Relaxed structures from a DFT study of gaseous Mg(NH2)(OiPr); name: amido(isopropoxo)magnesium

They can include metastable forms and fragments. An ion may have rearranged or come apart. Learned potentials proposed many of the starting structures.

The neutral form of Mg(NH2)(OiPr) (3 C, 9 H, 1 Mg, 1 N and 1 O atoms, singlet), relaxed in ωB97X-D3(BJ):
15
pbc="F F F"
Mg 1.686 -0.767 1.065
N 3.386 -1.336 1.648
H 3.716 -2.29 1.693
H 4.136 -0.747 1.979
C -1.454 -0.582 -1.274
C -1.105 0.225 -0.022
C -1.001 1.719 -0.332
O 0.08 -0.239 0.543
H -2.414 -0.258 -1.709
H -1.528 -1.653 -1.03
H -0.668 -0.454 -2.038
H -1.928 0.087 0.71
H -1.947 2.115 -0.737
H -0.753 2.283 0.581
H -0.206 1.897 -1.076

The cation of Mg(NH2)(OiPr) (3 C, 9 H, 1 Mg, 1 N and 1 O atoms, charge +1, doublet), relaxed in ωB97X-D3(BJ):
15
pbc="F F F"
Mg -0.164 1.954 -0.64
N -0.693 3.868 -1.301
H -0.756 4.715 -0.723
H -0.935 4.138 -2.261
C -0.094 -1.148 1.683
C 0.636 -0.899 0.368
C 0.264 -1.915 -0.704
O 0.357 0.411 -0.095
H -1.186 -1.099 1.532
H 0.193 -0.398 2.436
H 0.15 -2.144 2.084
H 1.725 -0.958 0.551
H -0.82 -1.883 -0.905
H 0.804 -1.708 -1.641
H 0.52 -2.936 -0.382

The anion of Mg(NH2)(OiPr) (3 C, 9 H, 1 Mg, 1 N and 1 O atoms, charge -1, doublet), relaxed in ωB97X-D3(BJ):
15
pbc="F F F"
Mg 1.28 -1.409 1.401
N 3.221 -1.323 1.582
H 3.801 -1.919 2.158
H 3.832 -0.66 1.118
C -1.117 -0.277 -1.607
C -0.943 0.074 -0.121
C -1.262 1.559 0.118
O 0.332 -0.224 0.309
H -2.137 -0.056 -1.972
H -0.913 -1.349 -1.763
H -0.392 0.296 -2.211
H -1.711 -0.514 0.44
H -2.288 1.821 -0.202
H -1.157 1.794 1.19
H -0.545 2.187 -0.438
